Relaxed structures from a DFT study of interstitial O near the interface of amorphous HfO2 on amorphous In3GaZn2O8

They can include metastable forms and reference structures, such as a clean host or a free molecule. Learned potentials proposed many of the starting structures, and made any amorphous part.

A periodic cell (Ga10Hf40In30O161Zn20, charge -2), relaxed in r2SCAN:
261
Lattice="11 0 0 0 11 0 0 0 26.6804" pbc="T T T"
O 4.347 5.743 0.318
In 1.725 9.255 0.253
O 5.063 0.005 0.517
Ga 0.836 4.077 0.741
O 3.469 8.259 0.728
In 9.615 1.83 0.947
O 10.513 5.394 0.907
Zn 5.083 1.87 1.088
O 0.402 7.785 1.117
O 7 5.291 1.428
Zn 6.905 7.388 1.426
O 7.423 9.655 1.48
O 8.852 7.336 1.587
In 9.626 9.384 1.791
O 0.589 2.609 1.914
O 0.716 10.202 1.906
In 1.882 0.947 2.014
O 1.946 5.042 1.979
In 4.866 9.498 1.96
In 3.668 6.496 2.107
Zn 7.231 0.397 2.321
In 8.885 5.254 2.331
O 3.58 2.15 2.424
Ga 0.737 6.45 2.392
O 9.247 0.399 2.481
O 6.435 2.257 2.522
Zn 5.949 4.104 2.484
O 9.143 3.187 2.743
O 5.387 7.599 2.765
O 3.137 10.4 2.95
Zn 3.038 3.791 3.303
O 2.121 7.329 3.281
O 4.607 5.011 3.466
O 5.794 10.685 3.555
O 10.515 5.902 3.652
In 1.554 9.233 3.73
Zn 4.264 0.847 3.842
O 10.28 9.076 3.879
Zn 7.779 2.421 3.984
In 0.006 3.38 3.977
O 0.714 1.258 4.243
O 7.888 5.601 4.224
In 9.961 0.112 4.527
In 5.779 6.567 4.686
In 9.25 7.356 4.662
O 1.869 3.928 4.8
O 7.298 8.09 4.839
O 8.02 0.671 4.949
In 6.657 9.926 5.353
O 3.518 1.339 5.489
O 9.789 3.623 5.614
O 7.05 3.072 5.674
O 3.852 6.889 5.694
O 1.879 9.217 5.783
Ga 8.079 4.633 5.851
In 1.553 1.198 6.228
In 2.631 5.234 6.254
O 4.753 9.697 6.33
O 6.329 5.489 6.376
O 10.696 0.035 6.512
O 9.955 7.924 6.51
Ga 3.394 8.437 6.579
Ga 4.263 0.399 6.92
Zn 5.508 3.576 6.894
In 7.615 1.415 6.993
Zn 0.342 9.167 6.982
O 7.469 10.346 7.229
O 5.563 1.557 7.431
O 8.855 5.325 7.396
O 3.837 4.209 7.535
O 1.018 5.542 7.464
In 10.573 3.976 7.669
O 2.708 0.276 7.856
O 0.878 2.29 7.894
Ga 9.168 7.072 7.904
O 9.101 2.3 8.06
Zn 6.483 6.013 8.23
O 2.957 8.068 8.352
In 10.297 0.541 8.572
O 7.556 7.594 8.587
O 6.388 4.014 8.77
O 0.496 9.728 8.856
Zn 1.443 6.696 9.003
In 7.033 9.6 9.123
O 10.406 7.006 9.266
Zn 2.112 2 9.37
Zn 5.452 1.282 9.48
In 2.615 9.847 9.511
In 4.382 4.414 9.604
O 4.949 10.373 9.583
O 7.324 1.174 9.725
O 9.056 10.012 9.749
In 8.046 3.309 9.78
O 10.04 4.227 9.769
O 4.004 2.408 9.888
O 5.426 6.317 9.872
O 2.717 5.657 10.205
Ga 10.497 8.773 10.299
O 10.449 1.207 10.496
O 2.275 0.481 10.716
O 1.331 7.961 10.683
Ga 9.795 5.898 10.771
In 3.857 7.31 10.779
O 1.671 3.004 11.113
O 6.492 8.957 11.089
O 8.023 5.219 11.164
In 8.594 0.556 11.314
O 9.191 7.659 11.34
In 7.031 7.003 11.413
In 10.635 3.03 11.618
O 3.493 9.151 11.578
Ga 5.128 10.113 11.597
O 8.505 2.678 11.783
Zn 0.769 0.357 11.89
In 3.508 1.903 11.956
O 4.056 4.032 12.08
In 2.055 4.812 12.074
O 10.892 5.194 12.126
O 10.827 9.661 12.08
O 5.389 0.889 12.214
O 5.105 6.789 12.531
In 1.388 8.298 12.766
Zn 8.095 4.205 12.936
O 7.89 10.589 12.95
O 10.805 1.51 13.108
Ga 4.937 5.102 13.245
In 9.135 8.741 13.212
O 2.359 6.463 13.402
O 2.56 0.929 13.559
O 7.55 7.294 13.615
O 5.202 9.835 13.668
O 6.399 4.152 13.769
O 10.774 7.39 13.775
O 1.246 3.855 13.905
Zn 5.832 8.017 14.002
Hf 6.41 0.43 14.174
Zn 3.382 10.357 14.326
O 9.291 4.581 14.382
Hf 0.091 5.55 14.366
Hf 0.981 1.952 14.681
O 2.251 8.752 14.703
O 4.331 5.312 15.004
O 5.248 1.985 15.073
O 8.093 0.791 15.301
O 8.974 9.004 15.259
Hf 3.12 6.946 15.36
Zn 9.707 10.76 15.372
Zn 8.396 7.061 15.46
O 0.58 10.942 15.485
O 4.882 7.982 15.689
O 10.48 2.538 15.818
Hf 5.852 3.98 15.751
O 1.553 5.804 15.959
O 2.449 2.329 16.187
O 10.031 6.027 16.235
O 5.937 10.798 16.166
O 7.044 5.514 16.314
O 3.217 10.685 16.313
Hf 9.242 3.978 16.398
O 7.451 2.932 16.497
Hf 1.494 9.69 16.729
Hf 4.316 1.308 16.768
O 7.519 7.913 17.133
Hf 5.762 8.989 17.202
Hf 7.725 1.022 17.263
O 4.624 3.472 17.294
O 2.54 7.839 17.333
O 10.867 8.317 17.436
O 9.475 10.753 17.559
O 0.087 4.193 17.66
Hf 0.612 6.413 17.677
Hf 1.962 3.329 17.823
O 8.632 4.708 18.239
Hf 9.032 8.848 18.209
O 5.883 1.334 18.281
O 9.165 2.077 18.337
Hf 7.101 6.07 18.286
O 5.266 7.417 18.445
O 7.228 10.094 18.516
O 1.322 10.672 18.496
O 4.479 9.925 18.578
O 3.328 1.966 18.67
O 2.179 5.157 18.76
O 0.847 2.146 19.075
Hf 10.449 0.59 19.216
O 5.966 4.856 19.287
Hf 5.197 3.065 19.387
Hf 10.02 3.687 19.435
Hf 3.604 8.153 19.367
O 8.387 7.242 19.455
O 10.676 5.892 19.55
O 1.481 7.724 19.773
O 9.996 9.536 19.917
Hf 2.493 0.691 20.05
Hf 5.908 10.756 20.022
O 6.777 2.454 20.483
Hf 1.519 5.771 20.64
O 4.492 1.058 20.718
O 9.807 1.94 20.735
O 3.622 6.607 20.689
O 2.715 9.727 20.749
O 8.703 4.522 20.76
O 5.112 9.089 20.947
O 0.63 0.205 20.99
O 4.283 3.721 21.136
O 0.47 3.985 21.052
Hf 9.282 6.381 21.112
Hf 0.688 9.096 21.159
O 7.322 10.718 21.408
O 2.288 1.941 21.699
O 0.075 6.999 21.907
Hf 7.456 3.478 21.967
Hf 0.309 2.15 22.07
O 7.999 7.635 22.081
Hf 4.389 5.507 22.219
O 6.404 5.212 22.381
O 2.245 5.634 22.546
Hf 4.131 2.158 22.623
Hf 3.895 9.156 22.57
Hf 8.178 9.547 22.656
O 1.941 8.579 22.816
O 10.194 9.43 22.772
O 4.184 0.047 23.119
O 8.855 5.402 23.107
O 6.169 2.365 23.256
O 8.867 2.628 23.277
O 4.788 7.386 23.29
O 4.023 4.058 23.623
O 0.606 0.667 23.728
O 0.416 3.244 23.821
Hf 7.258 6.598 23.795
Hf 1.334 6.881 23.806
O 7.268 8.659 24.274
O 8.602 10.932 24.258
Hf 9.713 4.209 24.531
O 3.196 1.844 24.551
Hf 7.509 1.719 24.676
Hf 10.495 10.252 24.675
O 6.123 0.194 24.924
O 10.923 5.913 24.906
O 3.723 9.215 24.872
O 5.752 5.794 24.99
O 2.792 6.317 25.053
O 0.569 8.51 25.235
Hf 4.117 0.134 25.257
Hf 1.166 1.892 25.27
O 8.045 3.514 25.507
O 8.384 6.284 25.513
Hf 3.859 4.315 25.589
Hf 4.477 7.389 25.576
Hf 7.274 9.9 26.082
O 10.833 0.562 26.198
O 10.596 3.124 26.204
O 9.281 9.153 26.22
O 5.289 3.138 26.346
O 2.167 3.514 26.276
Zn 6.753 4.699 26.3
Hf 10.025 7.115 26.347
O 2.38 0.323 26.517
O 7.92 0.966 26.64
O 6.032 8.294 26.569

A periodic cell (Ga10Hf40In30O161Zn20), relaxed in r2SCAN:
261
Lattice="11 0 0 0 11 0 0 0 26.6804" pbc="T T T"
O 4.343 5.734 0.333
In 1.721 9.246 0.269
O 5.062 0.009 0.516
Ga 0.835 4.08 0.745
O 3.471 8.254 0.728
O 10.505 5.39 0.914
In 9.621 1.834 0.953
Zn 5.061 1.875 1.086
O 0.397 7.783 1.131
O 7 5.292 1.426
Zn 6.898 7.38 1.422
O 7.411 9.653 1.478
O 8.845 7.335 1.578
In 9.605 9.385 1.794
O 0.576 2.611 1.912
O 0.693 10.213 1.902
In 1.873 0.954 1.988
O 1.937 5.048 1.987
In 4.862 9.502 1.958
In 3.654 6.501 2.115
Zn 7.215 0.42 2.271
In 8.878 5.262 2.342
O 3.563 2.161 2.415
Ga 0.727 6.452 2.409
O 9.226 0.404 2.477
O 6.421 2.275 2.508
Zn 5.921 4.119 2.464
O 9.136 3.197 2.761
O 5.383 7.605 2.759
O 3.124 10.408 2.926
Zn 3.023 3.795 3.305
O 2.109 7.338 3.296
O 4.595 5.018 3.474
O 5.782 10.71 3.534
O 10.501 5.919 3.669
In 1.529 9.249 3.699
Zn 4.241 0.856 3.822
O 10.255 9.087 3.885
Zn 7.743 2.439 3.969
In 10.988 3.39 3.982
O 0.685 1.28 4.249
O 7.88 5.627 4.236
In 9.941 0.128 4.51
In 5.768 6.587 4.666
In 9.236 7.376 4.678
O 1.85 3.945 4.799
O 8.003 0.7 4.945
O 7.281 8.104 4.874
In 6.639 9.954 5.317
O 3.49 1.36 5.469
O 9.784 3.664 5.636
O 7.042 3.108 5.676
O 3.833 6.923 5.661
O 1.846 9.313 5.749
Ga 8.079 4.662 5.856
In 1.533 1.183 6.216
In 2.604 5.28 6.217
O 4.74 9.725 6.314
O 6.313 5.528 6.373
O 10.66 0.052 6.509
Ga 3.354 8.481 6.508
O 9.902 7.953 6.553
Ga 4.248 0.427 6.881
Zn 5.49 3.607 6.863
In 7.622 1.442 6.963
Zn 0.326 9.184 6.977
O 7.456 10.365 7.202
O 5.556 1.585 7.397
O 8.819 5.336 7.438
O 3.819 4.251 7.5
O 1.005 5.559 7.465
In 10.576 3.998 7.656
O 2.725 0.319 7.883
O 0.853 2.278 7.911
Ga 9.148 7.072 7.941
O 9.079 2.34 8.076
Zn 6.38 6.08 8.186
O 2.845 8.109 8.242
In 10.313 0.588 8.549
O 6.34 4.094 8.79
O 7.546 7.575 8.758
O 0.496 9.776 8.856
Zn 1.474 6.748 8.967
In 7.016 9.684 9.088
Zn 2.15 1.948 9.327
O 10.4 7.038 9.296
Zn 5.41 1.31 9.401
In 2.64 9.802 9.507
In 4.33 4.483 9.552
O 4.964 10.383 9.588
O 7.28 1.21 9.679
In 8.015 3.37 9.745
O 9.05 10.035 9.72
O 10.036 4.265 9.779
O 5.313 6.445 9.848
O 3.997 2.46 9.864
O 2.673 5.678 10.207
Ga 10.511 8.812 10.264
O 10.427 1.206 10.504
O 2.338 0.471 10.724
O 1.342 8.024 10.677
Ga 9.8 5.933 10.791
In 7.053 7.109 11.037
In 3.807 7.198 11.122
In 8.509 0.554 11.227
O 1.664 2.981 11.173
O 8.014 5.276 11.181
O 6.66 9.142 11.178
O 9.186 7.693 11.386
In 10.607 3.05 11.536
O 3.542 9.161 11.585
Ga 5.142 10.144 11.571
Zn 0.78 0.406 11.809
O 8.498 2.69 11.752
In 3.592 1.953 11.906
O 4.088 4.112 12.049
In 2.043 4.822 12.063
O 10.852 9.711 12.058
O 5.461 0.908 12.221
O 10.876 5.229 12.161
O 5.453 6.783 12.567
In 1.4 8.362 12.75
Zn 8.044 4.199 12.901
O 10.857 1.539 13.126
O 2.656 6.604 13.137
O 8.148 10.767 13.083
In 9.242 8.852 13.198
Ga 5.01 5.112 13.256
O 2.68 1.081 13.57
O 5.192 9.867 13.672
O 6.4 4.081 13.819
O 10.778 7.475 13.827
O 1.277 4.001 13.94
Zn 5.908 8.082 14.009
O 7.774 7.776 14.119
Hf 6.323 0.449 14.226
O 9.219 4.535 14.403
Hf 10.968 5.593 14.366
Zn 3.347 10.402 14.366
Zn 9.617 0.825 14.474
Hf 1.212 2.131 14.629
O 2.278 8.748 14.644
O 4.3 5.279 14.979
O 5.185 1.932 15.121
O 0.916 10.988 15.194
Hf 3.147 6.985 15.318
O 10.686 10.17 15.252
O 8.001 0.559 15.406
O 10.442 2.348 15.632
Zn 8.269 6.722 15.598
O 4.904 7.955 15.68
Hf 5.787 3.906 15.796
O 1.486 5.927 15.819
O 2.445 2.355 16.225
O 9.989 5.937 16.236
O 5.836 10.744 16.186
O 3.127 10.662 16.335
O 7.462 2.857 16.433
Hf 9.277 3.826 16.422
O 6.893 5.489 16.383
Hf 1.319 9.63 16.686
Hf 4.308 1.167 16.856
O 7.623 7.946 17.079
Hf 5.791 8.935 17.217
Hf 7.766 0.94 17.337
O 2.456 7.862 17.264
O 4.592 3.436 17.365
O 10.759 8.237 17.452
O 0.155 4.1 17.567
Hf 0.625 6.383 17.65
O 9.433 10.694 17.702
Hf 2.051 3.311 17.91
O 9.257 2.106 18.222
O 8.643 4.672 18.191
O 5.923 1.281 18.318
Hf 7.072 6.017 18.352
O 5.28 7.385 18.444
Hf 9.012 8.81 18.375
O 1.246 10.641 18.446
O 7.193 10.026 18.548
O 4.479 9.908 18.555
O 3.355 1.856 18.676
O 2.178 5.189 18.716
O 0.902 2.133 19.12
Hf 10.476 0.569 19.227
Hf 5.224 2.996 19.445
Hf 10.054 3.687 19.426
O 5.987 4.801 19.35
Hf 3.607 8.157 19.403
O 10.679 5.862 19.51
O 8.329 7.183 19.514
O 1.497 7.724 19.768
O 9.99 9.486 20.033
Hf 2.487 0.67 20.097
Hf 5.891 10.707 20.054
O 6.818 2.418 20.502
Hf 1.528 5.78 20.645
O 4.501 1.044 20.737
O 9.814 1.95 20.696
O 8.707 4.496 20.722
O 3.626 6.569 20.668
O 2.708 9.717 20.754
O 5.072 9.033 20.927
O 0.623 0.186 21.004
O 0.483 3.989 21.041
O 4.273 3.689 21.139
Hf 9.292 6.338 21.15
Hf 0.693 9.073 21.204
O 7.314 10.657 21.414
O 2.287 1.921 21.722
O 0.098 6.974 21.89
Hf 7.487 3.469 21.985
Hf 0.301 2.144 22.082
O 8.03 7.607 22.104
Hf 4.396 5.489 22.224
O 6.41 5.192 22.386
O 2.255 5.63 22.543
Hf 3.898 9.132 22.609
Hf 4.141 2.146 22.653
Hf 8.208 9.52 22.674
O 1.958 8.559 22.835
O 10.224 9.392 22.813
O 4.188 0.032 23.123
O 8.857 5.36 23.082
O 6.184 2.353 23.252
O 8.898 2.602 23.27
O 4.798 7.362 23.285
O 4.031 4.048 23.628
O 0.598 0.669 23.729
O 0.433 3.247 23.815
Hf 7.258 6.58 23.807
Hf 1.347 6.859 23.831
O 7.27 8.643 24.272
O 8.614 10.915 24.261
Hf 9.724 4.199 24.542
O 3.208 1.835 24.562
Hf 7.521 1.698 24.676
Hf 10.507 10.244 24.701
O 6.13 0.184 24.924
O 10.928 5.901 24.91
O 3.743 9.196 24.867
O 5.754 5.782 25.003
O 2.8 6.297 25.059
O 0.581 8.495 25.249
Hf 4.122 0.12 25.267
Hf 1.17 1.891 25.271
O 8.044 3.503 25.487
O 8.402 6.26 25.495
Hf 3.861 4.306 25.6
Hf 4.484 7.373 25.596
Hf 7.279 9.889 26.081
O 10.84 0.567 26.208
O 10.598 3.123 26.199
O 9.285 9.146 26.222
O 5.295 3.134 26.346
O 2.169 3.504 26.286
Zn 6.76 4.674 26.306
Hf 10.027 7.108 26.358
O 2.38 0.306 26.511
O 7.924 0.961 26.643
O 6.037 8.286 26.562

A periodic cell (Ga10Hf40In30O161Zn20), relaxed in r2SCAN:
261
Lattice="11 0 0 0 11 0 0 0 26.6804" pbc="T T T"
O 4.343 5.743 0.338
In 1.719 9.25 0.266
O 5.068 0.011 0.512
Ga 0.839 4.086 0.74
O 3.468 8.261 0.731
O 10.508 5.396 0.917
In 9.629 1.836 0.95
Zn 5.071 1.877 1.078
O 0.393 7.793 1.137
O 7.004 5.295 1.427
Zn 6.901 7.38 1.418
O 7.41 9.661 1.483
O 8.846 7.342 1.596
In 9.608 9.389 1.795
O 0.583 2.613 1.91
O 0.695 10.221 1.901
In 1.884 0.957 1.972
O 1.938 5.053 1.983
In 4.868 9.505 1.954
In 3.653 6.508 2.117
Zn 7.219 0.425 2.277
In 8.881 5.262 2.343
O 3.57 2.164 2.41
Ga 0.726 6.454 2.408
O 9.231 0.408 2.477
O 6.423 2.276 2.51
Zn 5.918 4.12 2.454
O 9.142 3.198 2.759
O 5.385 7.608 2.762
O 3.129 10.412 2.923
Zn 3.023 3.799 3.292
O 2.107 7.34 3.3
O 4.596 5.02 3.471
O 5.782 10.713 3.537
O 10.505 5.915 3.672
In 1.532 9.254 3.693
Zn 4.241 0.861 3.82
O 10.259 9.086 3.889
Zn 7.749 2.44 3.965
In 10.992 3.385 3.981
O 7.884 5.622 4.237
O 0.684 1.276 4.257
In 9.943 0.125 4.511
In 5.768 6.583 4.662
In 9.239 7.374 4.674
O 1.854 3.941 4.79
O 8.005 0.696 4.939
O 7.284 8.097 4.882
In 6.639 9.95 5.312
O 3.49 1.345 5.474
O 9.779 3.641 5.635
O 7.043 3.099 5.675
O 3.832 6.915 5.668
O 1.848 9.32 5.748
Ga 8.078 4.652 5.853
In 1.534 1.152 6.217
In 2.605 5.267 6.214
O 4.746 9.71 6.325
O 6.31 5.514 6.363
O 10.656 0.032 6.516
Ga 3.35 8.476 6.508
O 9.91 7.927 6.559
Ga 4.254 0.415 6.884
Zn 5.487 3.593 6.861
In 7.635 1.436 6.953
Zn 0.325 9.169 6.976
O 7.466 10.359 7.195
O 5.567 1.573 7.39
O 8.816 5.307 7.444
O 3.818 4.24 7.501
O 0.996 5.535 7.453
In 10.571 3.97 7.652
O 2.732 0.305 7.889
O 0.844 2.248 7.912
Ga 9.158 7.039 7.943
O 9.084 2.312 8.095
Zn 6.367 6.06 8.172
O 2.824 8.106 8.241
In 10.322 0.566 8.563
O 7.546 7.548 8.745
O 6.334 4.079 8.789
Zn 1.46 6.743 8.943
O 0.5 9.751 8.864
In 7.014 9.649 9.063
Zn 2.147 1.937 9.324
O 10.404 6.998 9.306
Zn 5.413 1.31 9.389
In 2.648 9.798 9.511
In 4.328 4.47 9.558
O 4.988 10.383 9.567
O 7.279 1.221 9.695
O 9.048 9.996 9.715
In 8.002 3.352 9.765
O 10.038 4.225 9.784
O 5.291 6.446 9.826
O 3.992 2.442 9.858
O 2.666 5.697 10.17
Ga 10.517 8.778 10.263
O 10.43 1.134 10.548
O 2.322 0.461 10.727
O 1.312 8.004 10.724
Ga 9.786 5.867 10.805
In 7.027 7.074 10.996
O 1.657 2.978 11.132
In 3.798 7.206 11.129
In 8.489 0.51 11.213
O 7.982 5.23 11.152
O 6.67 9.125 11.163
O 9.165 7.621 11.364
In 10.611 2.991 11.525
O 3.565 9.177 11.546
Ga 5.161 10.15 11.55
O 8.511 2.662 11.799
Zn 0.801 0.343 11.86
In 3.567 1.954 11.902
O 4.082 4.127 11.99
In 2.026 4.851 11.994
O 10.804 9.666 12.11
O 5.454 0.918 12.221
O 10.828 5.128 12.209
O 5.471 6.766 12.553
In 1.317 8.274 12.812
Zn 7.998 4.19 12.914
O 2.709 6.639 13.11
O 8.149 10.698 13.065
O 10.888 1.509 13.196
Ga 4.973 5.104 13.243
In 9.204 8.702 13.164
O 2.616 1.04 13.548
O 5.194 9.894 13.665
O 6.319 4.005 13.793
O 1.515 4.041 13.851
O 10.743 7.333 13.885
Zn 5.842 8.084 13.988
Hf 6.332 0.482 14.22
O 7.701 7.881 14.197
Zn 9.611 0.575 14.256
Zn 3.363 10.393 14.322
O 8.928 4.892 14.445
Hf 10.944 5.371 14.444
Hf 1.247 2.224 14.631
O 2.231 8.78 14.664
O 4.311 5.319 14.982
O 5.148 1.917 15.13
O 10.896 10.233 15.174
O 8.084 0.706 15.333
Hf 3.118 6.994 15.331
O 10.634 3.224 15.366
Zn 8.261 6.66 15.511
O 4.869 7.983 15.677
O 0.554 0.44 15.784
Hf 5.754 3.909 15.79
O 1.492 5.887 15.854
O 5.927 10.767 16.173
O 2.439 2.363 16.253
O 9.992 5.955 16.335
O 3.122 10.675 16.276
O 6.921 5.441 16.426
O 7.407 2.869 16.452
Hf 9.145 3.976 16.506
Hf 1.33 9.668 16.686
Hf 4.305 1.162 16.879
O 7.615 7.921 17.078
Hf 5.807 8.943 17.201
Hf 7.781 0.953 17.291
O 2.474 7.872 17.278
O 4.58 3.444 17.365
O 10.789 8.278 17.434
O 0.151 4.147 17.697
Hf 0.628 6.399 17.676
O 9.432 10.694 17.672
Hf 2.044 3.338 17.935
O 9.318 2.139 18.099
O 5.942 1.294 18.311
O 8.603 4.699 18.308
Hf 7.033 6.065 18.377
O 5.277 7.412 18.44
Hf 9.015 8.806 18.351
O 4.478 9.943 18.515
O 7.203 10.026 18.536
O 1.293 10.61 18.495
O 3.368 1.869 18.684
O 2.206 5.211 18.747
O 0.931 2.109 19.122
Hf 10.503 0.564 19.19
Hf 5.227 3.012 19.443
O 5.948 4.839 19.371
Hf 3.587 8.182 19.385
Hf 10.058 3.692 19.452
O 8.318 7.208 19.527
O 10.675 5.899 19.55
O 1.488 7.736 19.768
O 10.001 9.496 20.003
Hf 5.906 10.721 20.04
Hf 2.497 0.675 20.099
O 6.835 2.455 20.487
O 9.816 1.931 20.648
O 4.518 1.058 20.736
Hf 1.527 5.794 20.656
O 3.624 6.617 20.682
O 8.749 4.5 20.795
O 2.717 9.719 20.758
O 5.08 9.059 20.906
O 0.624 0.191 21.002
O 0.504 3.976 21.034
O 4.272 3.697 21.142
Hf 9.288 6.364 21.163
Hf 0.692 9.086 21.2
O 7.322 10.685 21.406
O 2.287 1.918 21.73
O 0.095 6.989 21.913
Hf 7.47 3.489 21.994
Hf 0.296 2.131 22.068
O 8.016 7.631 22.111
Hf 4.396 5.502 22.218
O 6.409 5.215 22.388
O 2.258 5.641 22.549
Hf 3.905 9.135 22.595
Hf 4.14 2.154 22.652
Hf 8.199 9.543 22.675
O 1.96 8.571 22.835
O 10.215 9.409 22.805
O 4.193 0.033 23.118
O 8.853 5.401 23.12
O 6.184 2.36 23.253
O 8.902 2.612 23.253
O 4.811 7.374 23.285
O 4.035 4.058 23.627
O 0.598 0.672 23.724
O 0.438 3.245 23.802
Hf 7.249 6.606 23.817
Hf 1.344 6.874 23.834
O 7.264 8.67 24.279
O 8.617 10.932 24.262
Hf 9.737 4.199 24.526
O 3.211 1.838 24.559
Hf 7.524 1.709 24.676
Hf 10.505 10.251 24.698
O 6.132 0.199 24.924
O 10.923 5.908 24.916
O 3.741 9.201 24.866
O 5.748 5.789 25.007
O 2.8 6.308 25.062
O 0.577 8.503 25.248
Hf 4.125 0.122 25.26
Hf 1.176 1.898 25.262
O 8.053 3.517 25.475
O 8.377 6.305 25.524
Hf 3.87 4.318 25.599
Hf 4.481 7.383 25.599
Hf 7.276 9.902 26.086
O 10.845 0.575 26.203
O 10.604 3.131 26.195
O 9.285 9.16 26.228
O 5.304 3.146 26.347
O 2.175 3.511 26.281
Zn 6.774 4.69 26.3
Hf 10.022 7.114 26.361
O 2.384 0.31 26.508
O 7.926 0.975 26.644
O 6.034 8.297 26.57
